Relaxed point defects in VTa3C4 (R-3m)

Each is one defect in a periodic cell, named by the atoms that it adds and removes. Nearby atoms may have rearranged, and its site needn't be the most stable one. Unless it was free, the lattice is the bulk crystal's, which may come from another functional.

Cu in place of one Ta atom (C64CuTa47V16), relaxed in r2SCAN:
128
Lattice="-6.2358 -5.4074 -0.0042 -6.2358 -16.2223 -0.0125 -7.7947 -17.1079 20.1787" pbc="T T T"
V -9.345 -16.199 -0.008
V -6.241 -16.215 -0.01
V -6.237 -10.791 -0.006
V -3.107 -5.397 -0.005
C -7.791 -17.113 1.169
C -9.351 -14.41 1.173
C -6.231 -14.415 1.173
C -7.794 -11.706 1.173
C -4.675 -11.708 1.178
C -6.233 -9.002 1.178
C -4.675 -6.299 1.173
C -3.119 -3.599 1.181
Ta -10.913 -20.716 2.418
Ta -9.345 -18.02 2.406
Ta -7.79 -15.311 2.431
Ta -6.239 -12.61 2.414
Ta -7.792 -9.903 2.432
Ta -4.675 -9.906 2.422
Ta -6.232 -7.199 2.422
Ta -3.12 -7.201 2.416
C -12.47 -21.626 3.725
C -10.911 -18.917 3.726
C -7.793 -18.919 3.728
C -9.354 -16.217 3.73
C -7.792 -13.511 3.732
C -6.232 -10.811 3.736
C -4.674 -8.107 3.735
C -3.114 -5.402 3.736
Ta -10.911 -22.52 5.023
Ta -9.351 -19.822 5.036
Ta -10.909 -17.123 5.033
Ta -7.792 -17.119 5.028
Ta -9.352 -14.407 5.039
Ta -6.234 -14.421 5.043
Ta -7.794 -11.718 5.035
Ta -6.236 -9.003 5.041
C -14.026 -26.131 6.331
C -12.47 -23.43 6.335
C -10.911 -20.722 6.337
C -9.352 -18.023 6.336
C -7.794 -15.316 6.341
C -9.353 -12.616 6.342
C -6.235 -12.614 6.341
C -4.677 -9.908 6.341
Ta -12.468 -21.633 7.644
Ta -9.354 -21.63 7.633
Ta -9.352 -16.223 7.64
Ta -10.911 -18.925 7.654
Ta -7.799 -18.923 7.658
Ta -7.79 -13.516 7.662
Ta -6.234 -10.815 7.652
Ta -4.672 -8.11 7.663
C -12.47 -25.233 8.888
C -10.914 -22.526 8.892
C -9.353 -19.828 8.897
C -10.911 -17.125 8.896
C -7.79 -17.119 8.897
C -9.351 -14.42 8.901
C -6.234 -14.42 8.905
C -7.793 -11.717 8.901
V -15.607 -28.799 10.085
V -14.029 -26.153 10.065
V -12.466 -23.423 10.112
V -10.903 -20.726 10.077
V -9.346 -17.987 10.092
V -7.801 -15.322 10.084
V -6.226 -12.604 10.117
V -4.676 -9.931 10.079
C -12.47 -27.049 11.249
C -14.01 -24.304 11.243
C -10.929 -24.305 11.243
C -12.47 -21.613 11.257
C -9.354 -21.611 11.266
C -10.91 -18.915 11.263
C -9.348 -16.204 11.27
C -7.794 -13.508 11.266
Ta -15.626 -30.607 12.46
Ta -14.037 -27.934 12.51
Ta -12.469 -25.259 12.462
Ta -9.314 -19.793 12.468
Ta -10.902 -17.117 12.519
Ta -10.93 -22.492 12.554
Ta -12.469 -19.837 12.553
Ta -7.774 -17.086 12.557
C -15.586 -28.829 13.816
C -14.03 -26.122 13.819
C -10.909 -26.122 13.82
C -12.47 -23.454 13.799
C -10.882 -20.696 13.803
C -9.353 -18.014 13.825
C -7.821 -15.289 13.807
C -6.234 -12.604 13.834
Ta -14.014 -29.768 15.12
Ta -12.469 -27.025 15.124
Ta -14.006 -24.283 15.11
Ta -10.931 -24.283 15.11
Ta -9.399 -21.615 15.119
Ta -10.927 -18.953 15.127
Ta -9.305 -16.208 15.124
Cu -12.464 -21.596 15.433
C -17.144 -33.334 16.416
C -15.589 -30.629 16.419
C -14.031 -27.927 16.419
C -12.47 -25.222 16.419
C -10.87 -22.544 16.447
C -9.351 -19.813 16.426
C -7.833 -17.136 16.449
C -12.47 -19.764 16.453
Ta -14.019 -31.552 17.705
Ta -17.139 -31.523 17.726
Ta -14.036 -26.118 17.728
Ta -12.47 -23.412 17.709
Ta -10.92 -20.734 17.716
Ta -15.55 -28.847 17.774
Ta -12.47 -28.79 17.779
Ta -9.387 -18.033 17.782
C -17.16 -35.151 18.994
C -15.586 -32.436 18.977
C -14.015 -29.742 18.997
C -15.59 -27.029 18.981
C -12.469 -27.005 18.991
C -14.027 -24.32 18.987
C -10.912 -24.32 18.989
C -12.47 -21.622 18.991
V -18.714 -36.027 20.13
V -12.481 -25.232 20.141
V -15.576 -30.652 20.158
V -9.344 -19.836 20.166

Cu in place of one V atom (C64CuTa48V15, net moment 0.8 μB), relaxed in r2SCAN:
128
Lattice="-6.2358 -5.4074 -0.0042 -6.2358 -16.2223 -0.0125 -7.7947 -17.1079 20.1787" pbc="T T T"
V -9.381 -16.225 -0.012
Cu -6.24 -16.217 -0.01
V -6.233 -10.815 -0.009
V -4.669 -8.122 0
V -1.563 -2.715 0.002
C -7.83 -17.142 1.19
C -9.349 -14.416 1.171
C -6.234 -14.372 1.193
C -7.784 -11.705 1.182
C -4.683 -11.705 1.183
C -6.234 -9.009 1.171
C -4.637 -6.327 1.198
C -3.119 -3.6 1.179
Ta -10.92 -20.736 2.377
Ta -9.382 -18.034 2.444
Ta -7.783 -15.326 2.383
Ta -6.234 -12.58 2.447
Ta -7.793 -9.905 2.432
Ta -4.673 -9.906 2.431
Ta -6.235 -7.193 2.392
Ta -3.084 -7.218 2.451
C -12.469 -21.63 3.72
C -10.92 -18.93 3.739
C -7.795 -18.92 3.728
C -9.352 -16.22 3.731
C -7.783 -13.522 3.741
C -6.233 -10.796 3.749
C -4.672 -8.104 3.736
C -3.116 -5.405 3.738
Ta -10.905 -22.53 5.029
Ta -9.362 -19.832 5.026
Ta -10.913 -17.115 5.043
Ta -7.798 -17.122 5.034
Ta -9.341 -14.424 5.031
Ta -6.235 -14.412 5.029
Ta -7.79 -11.709 5.048
Ta -6.234 -9 5.031
C -14.029 -26.13 6.335
C -12.47 -23.427 6.332
C -10.912 -20.726 6.337
C -9.351 -18.023 6.339
C -7.792 -15.319 6.342
C -9.353 -12.614 6.344
C -6.233 -12.616 6.346
C -4.675 -9.908 6.347
Ta -12.471 -21.63 7.642
Ta -10.911 -18.925 7.645
Ta -7.793 -18.925 7.646
Ta -7.793 -13.518 7.649
Ta -9.354 -21.629 7.655
Ta -9.35 -16.219 7.66
Ta -6.234 -10.816 7.662
Ta -4.678 -8.11 7.655
C -12.47 -25.232 8.895
C -10.911 -22.53 8.897
C -9.352 -19.825 8.9
C -10.911 -17.123 8.902
C -7.793 -17.123 8.901
C -9.352 -14.418 8.903
C -6.234 -14.418 8.902
C -7.793 -11.716 8.906
V -15.583 -28.835 10.071
V -14.021 -26.126 10.077
V -12.47 -23.421 10.073
V -10.917 -20.718 10.086
V -9.353 -18.017 10.079
V -7.782 -15.314 10.092
V -6.236 -12.608 10.088
V -4.685 -9.901 10.094
C -12.47 -27.019 11.258
C -14.029 -24.317 11.261
C -10.91 -24.318 11.261
C -12.469 -21.613 11.262
C -9.351 -21.612 11.262
C -10.911 -18.909 11.265
C -9.351 -16.206 11.266
C -7.792 -13.503 11.269
Ta -15.585 -30.627 12.507
Ta -14.027 -27.92 12.5
Ta -12.468 -25.216 12.515
Ta -10.913 -22.515 12.505
Ta -12.468 -19.81 12.519
Ta -9.353 -19.811 12.517
Ta -10.91 -17.106 12.51
Ta -7.791 -17.107 12.52
C -15.587 -28.827 13.816
C -14.029 -26.119 13.817
C -10.908 -26.121 13.82
C -12.471 -23.416 13.823
C -10.912 -20.713 13.824
C -9.35 -18.008 13.826
C -7.793 -15.308 13.831
C -6.234 -12.605 13.83
Ta -14.027 -29.735 15.132
Ta -12.472 -27.026 15.116
Ta -14.027 -24.323 15.135
Ta -10.921 -24.312 15.132
Ta -12.464 -21.614 15.13
Ta -9.349 -21.619 15.12
Ta -10.9 -18.904 15.137
Ta -9.357 -16.205 15.134
C -17.146 -33.33 16.425
C -15.589 -30.632 16.427
C -14.029 -27.94 16.414
C -12.479 -25.214 16.421
C -10.91 -22.516 16.432
C -12.467 -19.817 16.435
C -9.342 -19.807 16.425
C -7.793 -17.106 16.443
Ta -17.178 -31.517 17.714
Ta -15.589 -28.831 17.731
Ta -12.469 -28.832 17.731
Ta -14.029 -26.156 17.717
Ta -10.88 -20.701 17.722
Ta -14.027 -31.543 17.772
Ta -12.48 -23.41 17.782
Ta -9.342 -18.001 17.785
C -17.144 -35.135 18.984
C -15.626 -32.409 18.965
C -14.029 -29.728 18.992
C -15.579 -27.031 18.981
C -12.478 -27.031 18.981
C -14.029 -24.363 18.971
C -10.913 -24.32 18.993
C -12.432 -21.595 18.973
V -18.7 -36.017 20.16
V -15.594 -30.611 20.161
V -10.882 -22.515 20.171

Cu in place of one C atom (C63CuTa48V16, net moment 0.8 μB), relaxed in r2SCAN:
128
Lattice="-6.2358 -5.4074 -0.0042 -6.2358 -16.2223 -0.0125 -7.7947 -17.1079 20.1787" pbc="T T T"
V -6.235 -10.843 -0.003
V -3.118 -5.435 0.001
Cu -7.795 -17.129 0.706
C -9.37 -14.418 1.168
C -6.218 -14.418 1.169
C -7.794 -11.719 1.18
C -4.682 -11.699 1.166
C -6.255 -9.026 1.178
C -4.671 -6.293 1.169
C -3.096 -3.617 1.182
Ta -10.891 -20.716 2.424
Ta -6.224 -12.628 2.406
Ta -4.697 -9.903 2.435
Ta -3.128 -7.22 2.408
Ta -9.406 -18.055 2.502
Ta -7.794 -15.259 2.516
Ta -7.792 -9.908 2.46
Ta -6.181 -7.239 2.511
C -12.468 -21.629 3.728
C -10.92 -18.926 3.746
C -7.794 -18.925 3.733
C -9.356 -16.222 3.732
C -7.794 -13.502 3.741
C -6.238 -10.823 3.752
C -4.668 -8.112 3.754
C -3.116 -5.415 3.754
Ta -10.927 -22.521 5.032
Ta -9.342 -19.812 5.042
Ta -10.896 -17.111 5.039
Ta -7.796 -17.144 5.038
Ta -9.364 -14.433 5.034
Ta -6.225 -14.435 5.033
Ta -7.793 -11.736 5.043
Ta -6.246 -8.996 5.052
C -14.03 -26.146 6.337
C -12.473 -23.428 6.349
C -10.906 -20.727 6.346
C -7.793 -15.315 6.34
C -9.357 -12.615 6.347
C -6.233 -12.617 6.347
C -9.353 -18.021 6.352
C -4.684 -9.913 6.354
Ta -12.475 -21.631 7.655
Ta -9.354 -21.629 7.67
Ta -10.912 -18.922 7.659
Ta -7.798 -18.923 7.654
Ta -9.351 -16.225 7.657
Ta -7.794 -13.517 7.67
Ta -6.237 -10.811 7.681
Ta -4.676 -8.111 7.668
C -12.472 -25.232 8.902
C -10.912 -22.531 8.903
C -9.355 -19.825 8.906
C -10.911 -17.124 8.908
C -7.795 -17.124 8.91
C -9.353 -14.422 8.908
C -6.236 -14.422 8.909
C -7.796 -11.716 8.912
V -15.58 -28.834 10.068
V -14.039 -26.128 10.069
V -12.466 -23.427 10.074
V -10.909 -20.717 10.078
V -9.357 -18.024 10.085
V -7.803 -15.305 10.085
V -6.239 -12.611 10.075
V -4.673 -9.909 10.091
C -12.468 -27.02 11.263
C -14.032 -24.316 11.262
C -10.912 -24.318 11.261
C -12.475 -21.614 11.265
C -9.355 -21.613 11.267
C -10.911 -18.908 11.269
C -9.353 -16.207 11.269
C -7.796 -13.504 11.271
Ta -15.591 -30.622 12.514
Ta -14.027 -27.923 12.502
Ta -12.479 -25.215 12.513
Ta -10.915 -22.518 12.511
Ta -12.465 -19.809 12.514
Ta -9.352 -19.813 12.53
Ta -10.906 -17.105 12.523
Ta -7.799 -17.104 12.525
C -15.589 -28.826 13.818
C -14.032 -26.12 13.822
C -10.913 -26.122 13.821
C -12.471 -23.415 13.819
C -10.912 -20.711 13.826
C -9.355 -18.012 13.826
C -7.795 -15.305 13.829
C -6.237 -12.601 13.83
Ta -14.029 -29.732 15.115
Ta -12.482 -27.014 15.11
Ta -14.036 -24.301 15.129
Ta -10.918 -24.325 15.117
Ta -12.463 -21.612 15.114
Ta -9.356 -21.621 15.113
Ta -10.905 -18.895 15.136
Ta -9.352 -16.229 15.138
C -17.139 -33.338 16.435
C -15.59 -30.632 16.414
C -14.031 -27.927 16.41
C -12.47 -25.217 16.422
C -10.912 -22.52 16.417
C -12.473 -19.81 16.424
C -9.355 -19.793 16.437
C -7.806 -17.116 16.449
Ta -17.141 -31.525 17.713
Ta -14.037 -31.526 17.713
Ta -15.59 -28.814 17.728
Ta -12.478 -28.83 17.72
Ta -14.015 -26.126 17.712
Ta -12.468 -23.424 17.721
Ta -10.93 -20.717 17.719
Ta -9.354 -18.012 17.887
C -17.144 -35.129 19.04
C -15.589 -32.429 19.042
C -14.032 -29.733 18.981
C -15.59 -27.094 18.965
C -12.526 -26.989 18.957
C -14.034 -24.313 19.048
C -10.911 -24.326 18.984
C -12.419 -21.582 18.962
V -18.687 -36.017 20.144
V -17.435 -33.136 20.117
V -15.584 -30.637 20.137
V -13.746 -22.321 20.125
V -9.349 -20.163 20.13
V -12.498 -25.205 20.153
